Relaxed structures: P3221 SiO2(10-10) on Cmce KO(111)

3 cells of SiO2(10-10) on 2 of KO(111), with [1-210] along [1-10]; the film is strained by +0.1% and −2.3% in the plane and +0.6% along its normal. The learned potential PET-MAD placed the film on the substrate, for up to three pairs of terminations. DFT then relaxed up to 6 Å on each side of the interface, with the rest of the substrate held and the rest of the film rigid, and the same atoms of each slab alone.

The interface (40 K, 130 O and 45 Si atoms), relaxed in r2SCAN+rVV10:
215
Lattice="4.8002 0 0 -0.3499 16.0341 0 0 0 56" pbc="T T F"
K 3.811 3.9 7.314
K 3.636 11.917 7.314
K 2.187 7.412 7.827
K 2.012 15.429 7.827
O 1.415 4.815 7.87
O 1.24 12.832 7.87
O 3.83 1.532 8.46
O 3.655 9.549 8.46
O 4.706 0.316 8.604
O 4.531 8.333 8.604
K 1.42 2.437 9.127
O 2.272 5.035 9.098
K 1.245 10.454 9.127
O 2.096 13.052 9.098
K -0.103 5.983 9.819
K -0.278 14 9.819
K 3.908 1.014 11.043
K 3.733 9.031 11.043
O 1.521 1.936 11.741
K 2.344 4.49 11.734
O 1.346 9.953 11.741
K 2.169 12.507 11.734
O 3.834 6.648 12.263
O 3.659 14.665 12.263
O -0.083 5.428 12.415
O -0.258 13.444 12.415
O 2.404 2.13 12.945
O 2.229 10.146 12.945
K 1.424 7.585 12.951
K 1.249 15.602 12.951
K 0.014 3.055 13.649
K -0.161 11.072 13.649
K 3.911 6.15 14.873
K 3.736 14.167 14.873
K 2.502 1.62 15.57
O 1.521 7.075 15.576
K 2.327 9.637 15.57
O 1.346 15.092 15.576
O 4.009 3.777 16.107
O 3.834 11.794 16.107
O 0.092 2.557 16.258
O -0.083 10.574 16.258
K 1.599 4.715 16.795
O 2.404 7.276 16.789
K 1.424 12.732 16.795
O 2.229 15.293 16.789
K 0.189 0.185 17.492
K 0.014 8.202 17.492
K 4.086 3.279 18.716
K 3.911 11.296 18.716
O 1.696 4.205 19.419
K 2.502 6.767 19.414
O 1.521 12.222 19.419
K 2.327 14.784 19.414
O 4.184 0.907 19.95
O 4.009 8.924 19.95
O 0.079 7.71 20.103
O -0.092 15.732 20.093
O 2.58 4.408 20.618
O 2.409 12.42 20.613
K 1.759 1.854 20.681
K 1.569 9.863 20.664
K 0.193 5.321 21.296
K 0.034 13.362 21.267
K 4.228 0.344 22.616
K 3.968 8.342 22.595
O 1.797 1.317 23.306
O 1.562 9.351 23.297
K 2.464 11.999 23.277
K 2.617 3.947 23.407
O 4.229 6.031 23.726
O 4.115 14.035 23.675
O 0.247 4.882 23.892
O 0.094 12.862 23.872
O 2.703 1.564 24.409
O 2.478 9.63 24.387
K 1.607 7.036 25.052
K 1.754 15.045 25.09
K 0.058 10.508 25.205
K 0.252 2.022 25.479
O -0.207 15.808 26.67
O 0.509 6.287 27.266
O 1.171 11.664 27.54
O 2.843 14.008 27.524
O 4.382 3.655 27.614
O 4.468 9.335 27.656
Si 3.038 8.437 27.935
Si 4.159 14.99 27.92
Si 0.532 4.973 28.039
Si 1.759 13.05 28.267
Si 0.722 10.313 28.422
O 1.933 4.365 28.568
O 0.461 13.945 28.553
O 2.082 9.539 28.777
Si 3.332 3.689 28.858
O 3.129 7.297 29.212
O 3.849 15.969 29.248
O 3.081 2.296 29.581
O 4.343 4.98 29.556
O 2.533 12.48 29.563
O -0.079 10.792 29.739
Si 3.91 1.074 30.325
Si 3.811 6.443 30.352
Si 3.694 11.814 30.436
O 0.315 1.987 30.971
O 0.179 7.343 30.997
O -0.16 12.959 31.037
O 3.156 0.39 31.587
O 2.999 5.709 31.552
O 2.924 11.047 31.619
O 2.193 3.315 32.17
O 2.1 8.628 32.185
O 1.97 13.992 32.187
Si 0.715 2.701 32.369
Si 0.607 8.071 32.387
Si 0.48 13.435 32.407
Si 3.106 4.534 32.698
Si 2.99 9.878 32.698
Si 2.873 15.223 32.698
O 4.595 3.956 32.924
O 4.478 9.301 32.924
O 4.362 14.646 32.924
O 0.728 1.54 33.478
O 0.611 6.885 33.478
O 0.494 12.23 33.478
O 2.542 5.145 34.077
O 2.425 10.49 34.077
O 2.309 15.834 34.077
Si 1.687 0.963 34.64
Si 1.57 6.308 34.64
Si 1.454 11.653 34.64
O 2.587 2.172 35.223
O 2.47 7.517 35.223
O 2.353 12.861 35.223
O 0.785 0.349 35.822
O 0.668 5.694 35.822
O 0.551 11.039 35.822
O 4.606 3.301 36.424
O 4.489 8.645 36.424
O 4.372 13.99 36.424
Si 3.116 2.738 36.635
Si 2.999 8.082 36.635
Si 2.882 13.427 36.635
Si 0.706 4.534 36.943
Si 0.59 9.878 36.943
Si 0.473 15.223 36.943
O 2.195 3.956 37.169
O 2.078 9.301 37.169
O 1.961 14.646 37.169
O 3.128 1.54 37.723
O 3.011 6.885 37.723
O 2.894 12.23 37.723
O 0.142 5.145 38.322
O 0.025 10.49 38.322
O -0.092 15.834 38.322
Si 4.087 0.963 38.885
Si 3.97 6.308 38.885
Si 3.854 11.653 38.885
O 0.186 2.172 39.467
O 0.07 7.517 39.467
O -0.047 12.861 39.467
O 3.185 0.349 40.066
O 3.068 5.694 40.066
O 2.951 11.039 40.066
O 2.205 3.301 40.668
O 2.089 8.645 40.668
O 1.972 13.99 40.668
Si 0.716 2.738 40.879
Si 0.599 8.082 40.879
Si 0.482 13.427 40.879
Si 3.106 4.534 41.187
Si 2.99 9.878 41.187
Si 2.873 15.223 41.187
O 4.595 3.956 41.413
O 4.478 9.301 41.413
O 4.362 14.646 41.413
O 0.728 1.54 41.967
O 0.611 6.885 41.967
O 0.494 12.23 41.967
O 2.547 5.148 42.568
O 2.43 10.492 42.568
O 2.314 15.837 42.568
Si 1.671 0.947 43.129
Si 1.555 6.292 43.129
Si 1.438 11.636 43.129
O 2.546 2.159 43.745
O 2.429 7.504 43.745
O 2.312 12.849 43.745
O 0.76 0.308 44.294
O 0.644 5.653 44.294
O 0.527 10.998 44.294
O 4.575 3.264 44.975
O 4.459 8.609 44.975
O 4.342 13.954 44.975
Si 3.073 2.717 45.157
Si 2.956 8.061 45.157
Si 2.839 13.406 45.157
Si 0.675 4.519 45.439
Si 0.559 9.864 45.439
Si 0.442 15.209 45.439
O 2.156 3.934 45.693
O 2.04 9.279 45.693
O 1.923 14.624 45.693
O 3.11 1.498 46.235
O 2.994 6.842 46.235
O 2.877 12.187 46.235
O 0.115 5.168 46.809
O -0.001 10.512 46.809
O -0.118 15.857 46.809
Si 4.185 1.065 47.37
Si 4.069 6.41 47.37
Si 3.952 11.755 47.37
O 4.417 1.77 48.679
O 4.3 7.114 48.679
O 4.183 12.459 48.679

The strained slab of P3221 SiO2(10-10) alone (90 O and 45 Si atoms), relaxed in r2SCAN+rVV10:
135
Lattice="4.8002 0 0 -0.3499 16.0341 0 0 0 35.84" pbc="T T F"
O 4.321 15.653 6.934
O 0.043 4.261 7.674
O 1.497 6.806 7.777
O 3.618 9.049 7.817
O 0.767 11.396 7.767
O 2.402 13.876 7.818
Si 3.788 14.817 8.088
Si 1.069 5.361 8.36
Si 2.394 8.146 8.456
Si 0.011 10.127 8.462
Si 1.329 12.881 8.471
O 2.393 4.586 8.793
O -0.052 13.62 8.789
Si 3.809 3.86 8.895
O 1.193 9.088 8.882
O 3.636 15.834 9.518
O 3.555 2.448 9.551
O 2.994 7.298 9.698
O -0.043 5.278 9.752
O 4.126 10.64 9.813
O 2.106 12.368 9.836
Si 3.96 1.03 10.499
Si 3.379 11.826 10.627
Si 3.929 6.471 10.67
O 0.381 1.904 11.208
O 0.231 7.449 11.24
O 4.47 12.821 11.293
O 3.19 0.445 11.849
O 3.098 5.649 11.753
O 2.747 11.023 11.883
O 2.162 3.33 12.372
O 1.904 14.002 12.376
O 2.141 8.556 12.47
Si 0.702 2.667 12.593
Si 0.417 13.387 12.592
Si 0.628 8.09 12.67
Si 3.09 4.515 12.929
Si 2.973 9.86 12.929
Si 2.856 15.204 12.929
O 4.578 3.938 13.155
O 4.462 9.282 13.155
O 4.345 14.627 13.155
O 0.711 1.522 13.709
O 0.594 6.866 13.709
O 0.478 12.211 13.709
O 2.525 5.126 14.308
O 2.409 10.471 14.308
O 2.292 15.816 14.308
Si 1.67 0.945 14.871
Si 1.554 6.289 14.871
Si 1.437 11.634 14.871
O 2.57 2.153 15.454
O 2.453 7.498 15.454
O 2.337 12.843 15.454
O 0.768 0.331 16.052
O 0.652 5.675 16.052
O 0.535 11.02 16.052
O 4.589 3.282 16.655
O 4.472 8.627 16.655
O 4.356 13.971 16.655
Si 3.099 2.719 16.865
Si 2.983 8.064 16.865
Si 2.866 13.408 16.865
Si 0.69 4.515 17.173
Si 0.573 9.86 17.173
Si 0.456 15.204 17.173
O 2.178 3.938 17.399
O 2.062 9.282 17.399
O 1.945 14.627 17.399
O 3.111 1.522 17.953
O 2.995 6.866 17.953
O 2.878 12.211 17.953
O 0.125 5.126 18.552
O 0.008 10.471 18.552
O -0.108 15.816 18.552
Si 4.071 0.945 19.115
Si 3.954 6.289 19.115
Si 3.837 11.634 19.115
O 0.17 2.153 19.698
O 0.053 7.498 19.698
O -0.063 12.843 19.698
O 3.168 0.331 20.297
O 3.052 5.675 20.297
O 2.935 11.02 20.297
O 2.189 3.282 20.899
O 2.072 8.627 20.899
O 1.956 13.971 20.899
Si 0.699 2.719 21.11
Si 0.582 8.064 21.11
Si 0.466 13.408 21.11
Si 3.09 4.515 21.418
Si 2.973 9.86 21.418
Si 2.856 15.204 21.418
O 4.578 3.938 21.644
O 4.462 9.282 21.644
O 4.345 14.627 21.644
O 0.711 1.522 22.198
O 0.594 6.866 22.198
O 0.478 12.211 22.198
O 2.53 5.129 22.799
O 2.414 10.474 22.799
O 2.297 15.818 22.799
Si 1.655 0.928 23.359
Si 1.538 6.273 23.359
Si 1.422 11.617 23.359
O 2.529 2.14 23.976
O 2.413 7.485 23.976
O 2.296 12.83 23.976
O 0.744 0.29 24.525
O 0.627 5.635 24.525
O 0.51 10.979 24.525
O 4.559 3.246 25.205
O 4.442 8.59 25.205
O 4.326 13.935 25.205
Si 3.056 2.698 25.387
Si 2.94 8.043 25.387
Si 2.823 13.387 25.387
Si 0.659 4.5 25.669
Si 0.542 9.845 25.669
Si 0.426 15.19 25.669
O 2.14 3.916 25.923
O 2.023 9.26 25.923
O 1.907 14.605 25.923
O 3.094 1.479 26.465
O 2.977 6.824 26.465
O 2.86 12.168 26.465
O 0.099 5.149 27.04
O -0.018 10.494 27.04
O -0.134 15.838 27.04
Si 4.169 1.047 27.6
Si 4.052 6.391 27.6
Si 3.936 11.736 27.6
O 4.4 1.751 28.91
O 4.283 7.096 28.91
O 4.167 12.44 28.91

The interface (40 K, 130 O and 45 Si atoms), relaxed in r2SCAN+rVV10:
215
Lattice="4.8002 0 0 -0.3499 16.0341 0 0 0 56" pbc="T T F"
K 3.811 3.9 7.332
K 3.636 11.917 7.332
K 2.187 7.412 7.844
K 2.012 15.429 7.844
O 1.415 4.815 7.888
O 1.24 12.832 7.888
O 3.83 1.532 8.477
O 3.655 9.549 8.477
O 4.706 0.316 8.621
O 4.531 8.333 8.621
K 1.42 2.437 9.144
O 2.272 5.035 9.115
K 1.245 10.454 9.144
O 2.096 13.052 9.115
K -0.103 5.983 9.837
K -0.278 14 9.837
K 3.908 1.014 11.06
K 3.733 9.031 11.06
O 1.521 1.936 11.758
K 2.344 4.49 11.751
O 1.346 9.953 11.758
K 2.169 12.507 11.751
O 3.834 6.648 12.281
O 3.659 14.665 12.281
O -0.083 5.428 12.432
O -0.258 13.444 12.432
O 2.404 2.13 12.963
K 1.424 7.585 12.968
O 2.229 10.146 12.963
K 1.249 15.602 12.968
K 0.014 3.055 13.666
K -0.161 11.072 13.666
K 3.911 6.15 14.89
K 3.736 14.167 14.89
K 2.502 1.62 15.588
O 1.521 7.075 15.593
K 2.327 9.637 15.588
O 1.346 15.092 15.593
O 4.009 3.777 16.124
O 3.834 11.794 16.124
O 0.092 2.557 16.276
O -0.083 10.574 16.276
K 1.599 4.715 16.812
O 2.404 7.276 16.806
K 1.424 12.732 16.812
O 2.229 15.293 16.806
K 0.189 0.185 17.51
K 0.014 8.202 17.51
K 4.086 3.279 18.734
K 3.911 11.296 18.734
O 1.696 4.205 19.437
K 2.502 6.767 19.431
O 1.521 12.222 19.437
K 2.327 14.784 19.431
O 4.184 0.907 19.968
O 4.009 8.924 19.968
O 0.088 7.724 20.13
O -0.092 15.729 20.104
O 2.565 4.406 20.646
O 2.409 12.429 20.634
K 1.758 1.845 20.67
K 1.583 9.896 20.721
K 0.176 5.365 21.31
K 0.02 13.349 21.315
K 4.182 0.357 22.576
K 4.045 8.452 22.64
O 1.781 1.298 23.288
K 2.59 4.006 23.344
O 1.616 9.412 23.403
K 2.519 12.005 23.562
O 4.154 6.102 23.749
O 4.122 14.141 23.769
O 0.209 4.944 23.894
O 0.139 12.975 23.889
O 2.653 1.54 24.447
O 2.554 9.576 24.483
K 1.524 7.145 25.003
K 1.657 14.874 24.99
K 0.22 2.47 25.062
K 0.245 10.808 25.684
O 2.239 12.63 26.525
O 0.973 3.548 27.206
O 0.707 8.65 27.236
Si 2.742 12.618 28.009
Si 1.697 3.074 28.445
Si 1.37 8.52 28.597
O 2.963 14.178 28.66
O 3.172 3.587 28.837
O 2.901 8.989 28.876
O 1.472 12.11 29.081
O 1.351 1.752 29.272
O 1.222 7.103 29.402
O 0.621 4.558 29.922
O 0.499 9.75 29.858
O 0.22 15.332 29.869
Si 3.513 14.757 30.034
Si 3.844 4.13 30.19
Si 3.673 9.422 30.209
Si 1.47 0.53 30.349
Si 1.448 5.917 30.444
Si 1.376 11.2 30.355
O 2.982 0.017 30.523
O 2.982 5.43 30.637
O 2.809 10.605 30.89
O 3.749 8.169 31.225
O 3.521 13.649 31.243
O 3.81 2.957 31.285
O 0.597 11.792 31.631
O 0.937 1.133 31.753
O 0.846 6.379 31.86
Si 4.503 12.973 32.326
Si -0.013 2.267 32.379
Si -0.106 7.582 32.39
O 0.798 8.794 32.944
O 0.91 3.461 32.951
O 0.672 14.112 32.955
O 3.899 1.625 33.55
O 3.782 6.97 33.55
O 3.666 12.315 33.55
O 2.92 4.576 34.152
O 2.803 9.921 34.152
O 2.686 15.266 34.152
Si 1.43 4.013 34.363
Si 1.313 9.358 34.363
Si 1.196 14.703 34.363
Si 3.937 0.465 34.671
Si 3.82 5.809 34.671
Si 3.704 11.154 34.671
O 0.509 5.232 34.897
O 0.392 10.577 34.897
O 0.275 15.921 34.897
O 1.442 2.816 35.451
O 1.325 8.161 35.451
O 1.209 13.505 35.451
O 3.373 1.076 36.05
O 3.256 6.421 36.05
O 3.139 11.765 36.05
Si 2.401 2.239 36.613
Si 2.284 7.584 36.613
Si 2.168 12.928 36.613
O 3.301 3.448 37.196
O 3.184 8.793 37.196
O 3.067 14.137 37.196
O 1.499 1.625 37.795
O 1.382 6.97 37.795
O 1.265 12.315 37.795
O 0.519 4.576 38.397
O 0.403 9.921 38.397
O 0.286 15.266 38.397
Si 3.83 4.013 38.608
Si 3.713 9.358 38.608
Si 3.597 14.703 38.608
Si 1.537 0.465 38.916
Si 1.42 5.809 38.916
Si 1.304 11.154 38.916
O 2.909 5.232 39.142
O 2.792 10.577 39.142
O 2.676 15.921 39.142
O 3.842 2.816 39.696
O 3.725 8.161 39.696
O 3.609 13.505 39.696
O 0.972 1.076 40.295
O 0.856 6.421 40.295
O 0.739 11.765 40.295
Si 0.001 2.239 40.858
Si -0.116 7.584 40.858
Si -0.232 12.928 40.858
O 0.9 3.448 41.44
O 0.784 8.793 41.44
O 0.667 14.137 41.44
O 3.899 1.625 42.039
O 3.782 6.97 42.039
O 3.666 12.315 42.039
O 2.92 4.576 42.641
O 2.803 9.921 42.641
O 2.686 15.266 42.641
Si 1.43 4.013 42.852
Si 1.313 9.358 42.852
Si 1.196 14.703 42.852
Si 3.943 0.475 43.162
Si 3.826 5.82 43.162
Si 3.71 11.165 43.162
O 0.507 5.222 43.406
O 0.391 10.567 43.406
O 0.274 15.911 43.406
O 1.394 2.768 43.901
O 1.277 8.113 43.901
O 1.161 13.458 43.901
O 3.434 1.169 44.526
O 3.317 6.513 44.526
O 3.2 11.858 44.526
Si 2.334 2.209 45.093
Si 2.218 7.553 45.093
Si 2.101 12.898 45.093
O 2.892 3.533 45.822
O 2.775 8.877 45.822
O 2.659 14.222 45.822
O 1.475 1.319 46.161
O 1.358 6.663 46.161
O 1.242 12.008 46.161
O 0.101 4.548 47.022
O -0.015 9.892 47.022
O -0.132 15.237 47.022
Si 1.501 0.06 47.099
Si 1.385 5.405 47.099
Si 1.268 10.75 47.099
Si 3.57 3.629 47.364
Si 3.454 8.973 47.364
Si 3.337 14.318 47.364
O 2.569 4.857 47.964
O 2.452 10.202 47.964
O 2.335 15.546 47.964
O 3.754 2.28 48.06
O 3.637 7.624 48.06
O 3.52 12.969 48.06

The strained slab of P3221 SiO2(10-10) alone (90 O and 45 Si atoms), relaxed in r2SCAN+rVV10:
135
Lattice="4.8002 0 0 -0.3499 16.0341 0 0 0 34.56" pbc="T T F"
O 0.856 3.412 6.792
O 0.739 8.754 6.79
O 0.622 14.1 6.791
Si 1.71 3.05 7.974
Si 1.593 8.395 7.973
Si 1.476 13.74 7.973
O 3.042 3.781 8.511
O 2.925 9.125 8.511
O 2.808 14.469 8.511
O 1.409 1.837 8.993
O 1.293 7.182 8.993
O 1.175 12.527 8.992
O 0.418 4.79 9.675
O 0.3 10.136 9.674
O 0.184 15.479 9.675
Si 3.685 4.295 9.889
Si 3.568 9.64 9.889
Si 3.451 14.984 9.889
Si 1.425 0.731 10.152
Si 1.309 6.076 10.152
Si 1.192 11.421 10.152
O 2.92 0.191 10.445
O 2.804 5.536 10.445
O 2.687 10.881 10.445
O 3.684 3.088 10.965
O 3.568 8.434 10.965
O 3.451 13.777 10.965
O 0.82 1.345 11.513
O 0.704 6.69 11.512
O 0.588 12.034 11.512
Si 4.651 2.492 12.11
Si 4.535 7.837 12.11
Si 4.418 13.181 12.109
O 0.757 3.696 12.694
O 0.64 9.041 12.693
O 0.524 14.385 12.694
O 3.759 1.866 13.293
O 3.642 7.21 13.293
O 3.526 12.555 13.293
O 2.78 4.817 13.895
O 2.663 10.162 13.895
O 2.546 15.507 13.895
Si 1.29 4.254 14.106
Si 1.173 9.599 14.106
Si 1.056 14.943 14.106
Si 3.797 0.705 14.414
Si 3.68 6.05 14.414
Si 3.564 11.395 14.414
O 0.485 0.128 14.64
O 0.369 5.473 14.64
O 0.252 10.817 14.64
O 1.302 3.057 15.194
O 1.185 8.401 15.194
O 1.069 13.746 15.194
O 3.233 1.317 15.793
O 3.116 6.661 15.793
O 2.999 12.006 15.793
Si 2.261 2.48 16.356
Si 2.145 7.824 16.356
Si 2.028 13.169 16.356
O 3.161 3.688 16.938
O 3.044 9.033 16.938
O 2.927 14.378 16.938
O 1.359 1.866 17.537
O 1.242 7.21 17.537
O 1.126 12.555 17.537
O 0.38 4.817 18.139
O 0.263 10.162 18.139
O 0.146 15.507 18.139
Si 3.69 4.254 18.35
Si 3.573 9.599 18.35
Si 3.457 14.943 18.35
Si 1.397 0.705 18.658
Si 1.28 6.05 18.658
Si 1.164 11.395 18.658
O 2.886 0.128 18.884
O 2.769 5.473 18.884
O 2.652 10.817 18.884
O 3.702 3.057 19.438
O 3.585 8.401 19.438
O 3.469 13.746 19.438
O 0.833 1.317 20.037
O 0.716 6.661 20.037
O 0.599 12.006 20.037
Si 4.661 2.48 20.6
Si 4.545 7.824 20.6
Si 4.428 13.169 20.6
O 0.761 3.688 21.183
O 0.644 9.033 21.183
O 0.527 14.378 21.183
O 3.759 1.866 21.782
O 3.642 7.21 21.782
O 3.526 12.555 21.782
O 2.78 4.817 22.384
O 2.663 10.162 22.384
O 2.546 15.507 22.384
Si 1.29 4.254 22.595
Si 1.173 9.599 22.595
Si 1.056 14.943 22.595
Si 3.803 0.716 22.905
Si 3.686 6.06 22.905
Si 3.57 11.405 22.905
O 0.484 0.118 23.149
O 0.367 5.463 23.149
O 0.251 10.807 23.149
O 1.254 3.009 23.643
O 1.137 8.354 23.643
O 1.021 13.698 23.643
O 3.294 1.409 24.269
O 3.177 6.754 24.269
O 3.061 12.099 24.269
Si 2.194 2.449 24.835
Si 2.078 7.794 24.835
Si 1.961 13.139 24.835
O 2.752 3.773 25.564
O 2.635 9.118 25.564
O 2.519 14.463 25.564
O 1.335 1.559 25.903
O 1.218 6.904 25.903
O 1.102 12.248 25.903
Si 1.361 0.301 26.842
O -0.039 4.788 26.764
Si 1.245 5.646 26.842
O -0.155 10.133 26.764
Si 1.128 10.991 26.842
O -0.272 15.478 26.764
Si 3.43 3.869 27.106
Si 3.314 9.214 27.106
Si 3.197 14.559 27.106
O 2.429 5.098 27.707
O 2.312 10.443 27.707
O 2.196 15.787 27.707
O 3.614 2.52 27.802
O 3.497 7.865 27.802
O 3.38 13.21 27.802
